Relaxed structures from a DFT study of SiMe3(NMe2) adsorbed on amorphous SiO2 with 4.1 OH per nm²

They can include metastable forms and reference structures, such as a clean host or a free molecule. Learned potentials proposed many of the starting structures, and made any amorphous part.

A slab (C5H27NO60Si30), relaxed in r2SCAN+rVV10 with the first 34 atoms held:
123
Lattice="12.0481 0 0 -0.1842 12.0409 0 0 0 32" pbc="T T F"
H 6.495 8.504 5
H 1.397 2.37 5.221
H 5.891 4.253 5.189
H 11.44 11.547 5.236
O 0.269 11.591 5.618
O 0.771 2.226 5.933
O 8.161 3.645 6.092
H 10.633 4.226 6.212
Si 6.606 3.958 6.436
Si 6.571 8.685 6.449
Si 0.771 0.764 6.654
O 7.192 10.182 6.744
H 2.94 4.14 6.884
Si 9.444 3.98 7.027
O 5.941 2.668 7.147
O 7.549 7.546 7.092
O 5.076 8.57 7.086
O 2.237 0.405 7.21
O 6.488 5.182 7.481
O 9.145 0.083 7.704
O 11.695 0.874 7.784
O 9.067 5.368 7.81
O 3.884 10.753 7.875
O 9.703 2.679 7.951
Si 7.654 6.183 7.968
Si 7.948 10.878 8
Si 3.326 0.06 8.346
Si 10.2 1.178 8.301
Si 4.285 9.267 8.312
O 8.806 9.659 8.647
O 2.967 8.441 8.835
O 6.863 11.426 9.101
O 5.329 9.28 9.562
O 2.308 11.819 9.685
Si 3.02 4.298 8.327
O 3.043 5.895 8.444
O 4.474 1.16 8.66
Si 5.367 2.512 8.667
O 4.381 3.738 8.992
O 1.799 3.614 9.148
O 7.321 6.421 9.535
Si 2.858 7.015 9.561
O 6.537 2.621 9.799
O 10.354 1.102 9.905
O 1.406 6.77 10.241
Si 9.192 9.471 10.215
O 10.676 10.005 10.492
O 11.73 3.282 10.558
O 4.133 7.028 10.577
Si 1.299 3.321 10.663
O 8.999 7.959 10.716
Si 7.104 11.493 10.704
O 9.043 3.179 10.794
Si 10.456 2.365 10.925
Si 4.964 8.398 10.911
O 7.969 0.861 11.033
Si 7.607 2.434 11.007
Si 7.659 7.074 10.969
Si 2.006 0.287 11.137
O 8.169 10.355 11.105
O 1.954 1.92 11.193
O 0.327 11.794 11.376
O 6.407 7.985 11.499
O 1.699 4.581 11.639
Si 1.17 6.129 11.717
O 5.861 11.334 11.728
O 3.976 9.261 11.849
Si 11.414 10.585 11.805
O 7.954 6.029 12.157
O 11.715 6.168 12.318
O 2.761 11.627 12.264
O 10.736 1.829 12.418
O 0.213 9.331 12.368
O 7.095 2.757 12.507
O 1.965 7.199 12.667
O 10.337 11.225 12.863
Si 3.367 10.28 12.95
Si 1.166 8.458 13.35
H 7.972 10.338 13.398
Si 5.945 11.28 13.38
Si 10.277 0.697 13.466
Si 8.303 6.387 13.719
O 9.736 7.165 13.736
O 8.725 0.971 13.798
H 2.962 2.273 13.849
H 1.296 2.862 13.823
Si 11.231 6.565 13.849
Si 7.353 1.866 13.868
O 2.278 9.501 13.874
O 7.125 10.262 13.854
O 4.562 10.684 13.941
O 6.207 0.731 13.961
H 7.004 8.182 14.168
H 3.006 5.778 14.282
H 4.412 4.735 14.449
O 7.15 7.26 14.421
O 0.178 7.747 14.421
C 2.097 2.507 14.475
O 8.501 5.01 14.567
O 11.199 0.876 14.791
H 9.435 4.87 14.829
O 11.22 5.28 14.807
H 1.758 1.577 14.933
C 3.568 5.17 14.992
H 7.612 3.688 15.065
O 7.243 2.784 15.169
H 0.022 4.946 15.355
H 11.129 0.197 15.464
Si 2.571 3.788 15.736
H 3.988 5.835 15.749
H 0.048 2.617 16.417
N 1.039 4.476 16.375
H 4.497 2.648 16.734
H 1.779 6.426 16.686
C 3.541 3.007 17.126
C 0.201 3.48 17.064
C 1.204 5.669 17.218
H 11.271 3.916 17.283
H 0.222 6.09 17.448
H 3.025 2.152 17.567
H 3.766 3.719 17.924
H 0.649 3.153 18.01
H 1.708 5.439 18.164

A slab (C5H27NO60Si30), relaxed in r2SCAN+rVV10 with the first 34 atoms held:
123
Lattice="12.0481 0 0 -0.1842 12.0409 0 0 0 32" pbc="T T F"
H 6.495 8.504 5
H 1.397 2.37 5.221
H 5.891 4.253 5.189
H 11.44 11.547 5.236
O 0.269 11.591 5.618
O 0.771 2.226 5.933
O 8.161 3.645 6.092
H 10.633 4.226 6.212
Si 6.606 3.958 6.436
Si 6.571 8.685 6.449
Si 0.771 0.764 6.654
O 7.192 10.182 6.744
H 2.94 4.14 6.884
Si 9.444 3.98 7.027
O 5.941 2.668 7.147
O 7.549 7.546 7.092
O 5.076 8.57 7.086
O 2.237 0.405 7.21
O 6.488 5.182 7.481
O 9.145 0.083 7.704
O 11.695 0.874 7.784
O 9.067 5.368 7.81
O 3.884 10.753 7.875
O 9.703 2.679 7.951
Si 7.654 6.183 7.968
Si 7.948 10.878 8
Si 3.326 0.06 8.346
Si 10.2 1.178 8.301
Si 4.285 9.267 8.312
O 8.806 9.659 8.647
O 2.967 8.441 8.835
O 6.863 11.426 9.101
O 5.329 9.28 9.562
O 2.308 11.819 9.685
Si 3.017 4.298 8.326
O 3.041 5.895 8.443
O 4.475 1.16 8.659
Si 5.365 2.513 8.666
O 4.377 3.738 8.992
O 1.795 3.615 9.148
O 7.324 6.421 9.536
Si 2.858 7.015 9.56
O 6.536 2.624 9.794
O 10.347 1.098 9.904
O 1.405 6.769 10.241
Si 9.193 9.476 10.217
O 10.675 10.011 10.501
O 11.729 3.272 10.562
O 4.134 7.027 10.576
Si 1.298 3.318 10.663
O 9 7.963 10.718
Si 7.102 11.493 10.705
O 9.041 3.178 10.793
Si 10.451 2.358 10.927
Si 4.963 8.397 10.911
O 7.956 0.865 11.044
Si 7.602 2.439 11.004
Si 7.661 7.077 10.969
Si 2.009 0.286 11.138
O 8.171 10.361 11.106
O 1.96 1.921 11.193
O 0.33 11.797 11.376
O 6.407 7.985 11.499
O 1.697 4.578 11.64
Si 1.17 6.128 11.716
O 5.858 11.325 11.726
O 3.975 9.258 11.849
Si 11.417 10.591 11.814
O 7.958 6.033 12.159
O 11.714 6.161 12.318
O 2.764 11.624 12.263
O 10.721 1.82 12.419
O 0.213 9.332 12.371
O 7.082 2.776 12.5
O 1.962 7.197 12.668
O 10.353 11.238 12.878
Si 3.367 10.276 12.951
Si 1.165 8.459 13.353
Si 5.942 11.283 13.378
Si 10.261 0.695 13.485
H 7.993 10.38 13.465
Si 8.301 6.389 13.721
O 8.711 1.002 13.809
H 1.35 2.729 13.807
O 9.742 7.146 13.752
O 6.19 0.742 13.943
Si 7.33 1.881 13.859
H 2.967 2.024 13.895
Si 11.239 6.557 13.851
O 2.281 9.496 13.875
O 7.123 10.276 13.869
O 4.563 10.68 13.941
H 3.156 5.605 14.02
H 4.507 4.487 14.169
H 7.016 8.195 14.173
O 7.153 7.27 14.419
O 0.18 7.74 14.421
C 2.123 2.378 14.493
O 8.485 5.01 14.571
C 3.724 5.006 14.732
O 11.131 0.778 14.849
H 9.412 4.869 14.847
O 11.246 5.266 14.811
H 1.722 1.517 15.032
H 7.572 3.702 15.062
O 7.214 2.795 15.165
H 0.074 4.947 15.285
H 4.228 5.689 15.419
H 10.796 1.368 15.527
Si 2.705 3.734 15.626
N 1.232 4.528 16.282
H 2.024 6.482 16.327
H 4.646 2.617 16.623
H 0.332 2.662 16.662
C 3.711 3.018 17.026
C 1.475 5.801 16.976
C 0.449 3.633 17.146
H 0.52 6.272 17.225
H 11.505 4.06 17.323
H 3.196 2.204 17.54
H 3.98 3.775 17.767
H 2.041 5.662 17.905
H 0.931 3.475 18.118

A slab (C5H27NO60Si30), relaxed in r2SCAN+rVV10 with the first 34 atoms held:
123
Lattice="12.0481 0 0 -0.1842 12.0409 0 0 0 32" pbc="T T F"
H 6.495 8.504 5
H 1.397 2.37 5.221
H 5.891 4.253 5.189
H 11.44 11.547 5.236
O 0.269 11.591 5.618
O 0.771 2.226 5.933
O 8.161 3.645 6.092
H 10.633 4.226 6.212
Si 6.606 3.958 6.436
Si 6.571 8.685 6.449
Si 0.771 0.764 6.654
O 7.192 10.182 6.744
H 2.94 4.14 6.884
Si 9.444 3.98 7.027
O 5.941 2.668 7.147
O 7.549 7.546 7.092
O 5.076 8.57 7.086
O 2.237 0.405 7.21
O 6.488 5.182 7.481
O 9.145 0.083 7.704
O 11.695 0.874 7.784
O 9.067 5.368 7.81
O 3.884 10.753 7.875
O 9.703 2.679 7.951
Si 7.654 6.183 7.968
Si 7.948 10.878 8
Si 3.326 0.06 8.346
Si 10.2 1.178 8.301
Si 4.285 9.267 8.312
O 8.806 9.659 8.647
O 2.967 8.441 8.835
O 6.863 11.426 9.101
O 5.329 9.28 9.562
O 2.308 11.819 9.685
Si 3.016 4.298 8.327
O 3.039 5.895 8.444
O 4.474 1.16 8.66
Si 5.364 2.513 8.666
O 4.377 3.738 8.992
O 1.795 3.615 9.148
O 7.323 6.421 9.536
Si 2.857 7.016 9.561
O 6.536 2.624 9.794
O 10.347 1.098 9.904
O 1.405 6.77 10.243
Si 9.193 9.476 10.217
O 10.675 10.011 10.5
O 11.729 3.272 10.564
O 4.133 7.027 10.576
Si 1.298 3.318 10.664
O 9 7.964 10.719
Si 7.102 11.493 10.705
O 9.041 3.178 10.792
Si 10.451 2.358 10.927
Si 4.963 8.398 10.911
O 7.956 0.865 11.043
Si 7.602 2.439 11.004
Si 7.66 7.077 10.968
Si 2.009 0.287 11.138
O 8.171 10.361 11.106
O 1.96 1.921 11.194
O 0.33 11.798 11.375
O 6.406 7.985 11.499
O 1.696 4.579 11.64
Si 1.169 6.128 11.718
O 5.858 11.325 11.726
O 3.973 9.258 11.849
Si 11.417 10.591 11.812
O 7.955 6.033 12.159
O 11.713 6.161 12.32
O 2.764 11.625 12.263
O 10.72 1.819 12.42
O 0.215 9.333 12.367
O 7.082 2.776 12.5
O 1.961 7.197 12.67
O 10.353 11.237 12.877
Si 3.367 10.277 12.951
Si 1.164 8.46 13.352
Si 5.942 11.283 13.378
Si 10.261 0.694 13.485
H 7.992 10.379 13.463
Si 8.298 6.392 13.721
O 9.738 7.151 13.748
O 8.711 1 13.809
H 1.318 2.773 13.816
O 6.189 0.742 13.943
Si 7.33 1.881 13.859
H 2.929 2.055 13.895
Si 11.236 6.562 13.85
O 2.281 9.497 13.876
O 7.123 10.276 13.868
O 4.563 10.68 13.941
H 3.149 5.628 14.046
H 4.493 4.501 14.192
H 7.013 8.199 14.172
O 7.15 7.273 14.418
O 0.177 7.745 14.42
C 2.09 2.41 14.498
O 8.482 5.014 14.573
O 11.131 0.775 14.849
C 3.713 5.022 14.756
O 11.24 5.274 14.815
H 9.409 4.876 14.852
H 1.682 1.548 15.029
H 7.571 3.702 15.06
O 7.214 2.795 15.164
H 0.066 4.963 15.3
H 4.22 5.699 15.447
H 10.801 1.37 15.525
Si 2.684 3.751 15.641
N 1.217 4.553 16.302
H 2.016 6.505 16.337
H 4.61 2.606 16.635
H 0.307 2.693 16.686
C 3.68 3.017 17.038
C 1.466 5.828 16.99
C 0.431 3.665 17.169
H 0.513 6.303 17.24
H 11.489 4.097 17.346
H 3.155 2.207 17.547
H 3.957 3.766 17.783
H 2.035 5.691 17.918
H 0.913 3.505 18.14

A slab (C5H27NO60Si30), relaxed in r2SCAN+rVV10 with the first 34 atoms held:
123
Lattice="12.0481 0 0 -0.1842 12.0409 0 0 0 32" pbc="T T F"
H 6.495 8.504 5
H 1.397 2.37 5.221
H 5.891 4.253 5.189
H 11.44 11.547 5.236
O 0.269 11.591 5.618
O 0.771 2.226 5.933
O 8.161 3.645 6.092
H 10.633 4.226 6.212
Si 6.606 3.958 6.436
Si 6.571 8.685 6.449
Si 0.771 0.764 6.654
O 7.192 10.182 6.744
H 2.94 4.14 6.884
Si 9.444 3.98 7.027
O 5.941 2.668 7.147
O 7.549 7.546 7.092
O 5.076 8.57 7.086
O 2.237 0.405 7.21
O 6.488 5.182 7.481
O 9.145 0.083 7.704
O 11.695 0.874 7.784
O 9.067 5.368 7.81
O 3.884 10.753 7.875
O 9.703 2.679 7.951
Si 7.654 6.183 7.968
Si 7.948 10.878 8
Si 3.326 0.06 8.346
Si 10.2 1.178 8.301
Si 4.285 9.267 8.312
O 8.806 9.659 8.647
O 2.967 8.441 8.835
O 6.863 11.426 9.101
O 5.329 9.28 9.562
O 2.308 11.819 9.685
Si 3.015 4.297 8.33
O 3.028 5.894 8.454
O 4.474 1.162 8.66
Si 5.366 2.513 8.668
O 4.38 3.741 8.991
O 1.799 3.612 9.16
O 7.322 6.421 9.536
Si 2.854 7.019 9.569
O 6.535 2.624 9.801
O 10.354 1.098 9.903
Si 9.199 9.471 10.211
O 1.408 6.778 10.266
O 10.689 9.997 10.47
O 11.734 3.272 10.578
O 4.134 7.03 10.579
Si 1.302 3.32 10.677
O 9.003 7.96 10.716
Si 7.11 11.49 10.705
O 9.047 3.177 10.791
Si 10.455 2.355 10.931
Si 4.965 8.4 10.911
O 7.967 0.862 11.033
Si 7.609 2.435 11.006
Si 7.661 7.078 10.967
Si 2.013 0.291 11.138
O 8.181 10.359 11.102
O 1.966 1.925 11.211
O 0.331 11.803 11.366
O 6.409 7.989 11.497
O 1.7 4.581 11.654
Si 1.176 6.131 11.741
O 5.871 11.327 11.732
O 3.977 9.264 11.849
Si 11.43 10.579 11.781
O 7.952 6.034 12.16
O 11.72 6.165 12.347
O 0.253 9.33 12.32
O 2.767 11.633 12.266
O 10.721 1.805 12.42
O 7.105 2.76 12.509
O 1.972 7.192 12.698
O 10.347 11.2 12.837
Si 3.375 10.286 12.95
Si 1.175 8.475 13.342
Si 5.954 11.28 13.384
Si 10.275 0.652 13.464
H 8.002 10.37 13.482
Si 8.293 6.409 13.717
O 9.727 7.182 13.734
O 8.729 0.959 13.801
Si 7.364 1.862 13.865
Si 11.226 6.605 13.862
O 2.286 9.511 13.877
O 7.125 10.258 13.869
O 4.57 10.684 13.942
O 6.213 0.734 13.959
H 0.881 2.877 13.991
H 2.647 2.889 14.102
H 7.016 8.22 14.171
O 7.14 7.289 14.407
O 0.16 7.803 14.412
H 1.741 1.459 14.585
C 1.733 2.551 14.594
O 8.49 5.038 14.578
H 2.727 5.208 14.634
O 11.181 0.667 14.8
H 9.407 4.927 14.893
O 11.243 5.353 14.875
H 7.618 3.694 15.051
O 7.285 2.78 15.17
H 11.072 1.389 15.422
H 0.082 5.156 15.396
H 2.281 6.687 15.492
C 2.524 5.631 15.618
H 3.437 5.566 16.221
Si 1.619 3.171 16.344
N 1.393 4.937 16.255
H 11.227 2.891 16.822
H 4.067 3.073 16.778
H 0.104 1.417 17.21
C 0.116 2.509 17.242
C 3.164 2.74 17.294
H 0.798 6.655 17.305
H 3.241 1.655 17.402
C 1.041 5.61 17.512
H 0.166 5.141 17.96
H 1.864 5.59 18.238
H 0.124 2.789 18.297
H 3.167 3.17 18.298

A slab (C5H27NO60Si30), relaxed in r2SCAN+rVV10 with the first 34 atoms held:
123
Lattice="12.0481 0 0 -0.1842 12.0409 0 0 0 32" pbc="T T F"
H 6.495 8.504 5
H 1.397 2.37 5.221
H 5.891 4.253 5.189
H 11.44 11.547 5.236
O 0.269 11.591 5.618
O 0.771 2.226 5.933
O 8.161 3.645 6.092
H 10.633 4.226 6.212
Si 6.606 3.958 6.436
Si 6.571 8.685 6.449
Si 0.771 0.764 6.654
O 7.192 10.182 6.744
H 2.94 4.14 6.884
Si 9.444 3.98 7.027
O 5.941 2.668 7.147
O 7.549 7.546 7.092
O 5.076 8.57 7.086
O 2.237 0.405 7.21
O 6.488 5.182 7.481
O 9.145 0.083 7.704
O 11.695 0.874 7.784
O 9.067 5.368 7.81
O 3.884 10.753 7.875
O 9.703 2.679 7.951
Si 7.654 6.183 7.968
Si 7.948 10.878 8
Si 3.326 0.06 8.346
Si 10.2 1.178 8.301
Si 4.285 9.267 8.312
O 8.806 9.659 8.647
O 2.967 8.441 8.835
O 6.863 11.426 9.101
O 5.329 9.28 9.562
O 2.308 11.819 9.685
Si 3.014 4.298 8.33
O 3.007 5.894 8.46
O 4.471 1.166 8.661
Si 5.367 2.517 8.672
O 4.383 3.749 8.987
O 1.806 3.6 9.159
O 7.323 6.416 9.537
Si 2.849 7.021 9.575
O 6.524 2.628 9.82
O 10.354 1.096 9.901
Si 9.199 9.471 10.213
O 1.41 6.784 10.291
O 11.727 3.278 10.55
O 10.688 9.993 10.487
O 4.136 7.028 10.575
Si 1.293 3.314 10.67
O 9.003 7.958 10.712
Si 7.114 11.492 10.704
O 9.044 3.182 10.781
Si 10.452 2.361 10.916
Si 4.965 8.398 10.909
O 7.975 0.863 11.02
Si 7.612 2.433 11.015
Si 7.658 7.08 10.966
Si 2.013 0.287 11.138
O 8.184 10.361 11.103
O 1.954 1.921 11.215
O 0.333 11.796 11.359
O 6.411 7.997 11.489
O 1.68 4.571 11.657
O 5.876 11.336 11.736
Si 1.178 6.125 11.761
Si 11.444 10.571 11.791
O 3.977 9.255 11.852
O 7.941 6.052 12.175
O 0.274 9.32 12.316
O 2.767 11.619 12.258
O 10.732 1.819 12.403
O 11.719 6.158 12.375
O 7.149 2.736 12.536
H 4.099 4.503 12.724
O 1.974 7.178 12.725
O 10.394 11.197 12.879
Si 3.381 10.281 12.952
H 5.701 4.745 13.407
H 4.533 6.075 13.394
Si 1.187 8.471 13.354
Si 5.97 11.278 13.387
Si 10.326 0.676 13.464
C 4.645 4.997 13.531
H 8.025 10.405 13.506
H 3.074 2.418 13.608
Si 8.239 6.48 13.73
O 9.697 7.22 13.735
O 8.761 0.879 13.786
Si 7.424 1.831 13.886
Si 11.192 6.65 13.855
O 2.296 9.509 13.886
O 7.14 10.245 13.857
O 4.582 10.683 13.937
O 6.258 0.717 13.987
H 7.033 8.357 14.132
H 3.68 0.972 14.412
O 7.108 7.418 14.367
O 0.144 7.818 14.415
H 1.687 4.505 14.507
C 3.239 1.956 14.585
O 8.367 5.138 14.642
O 11.277 0.931 14.748
O 11.106 5.404 14.898
H 7.636 3.691 15.049
H 9.272 4.98 14.962
H 2.252 1.803 15.055
O 7.455 2.741 15.194
Si 4.035 4.478 15.218
H 11.933 5.015 15.209
C 2.214 4.976 15.346
H 2.068 6.057 15.296
N 4.133 2.764 15.389
H 11.217 0.342 15.501
H 1.789 4.605 16.284
H 4.962 1.139 16.412
H 5.044 6.394 16.376
C 4.499 2.109 16.627
H 6.057 4.971 16.564
C 5.021 5.317 16.556
H 5.227 2.704 17.176
H 3.632 1.924 17.284
H 4.6 5.148 17.549
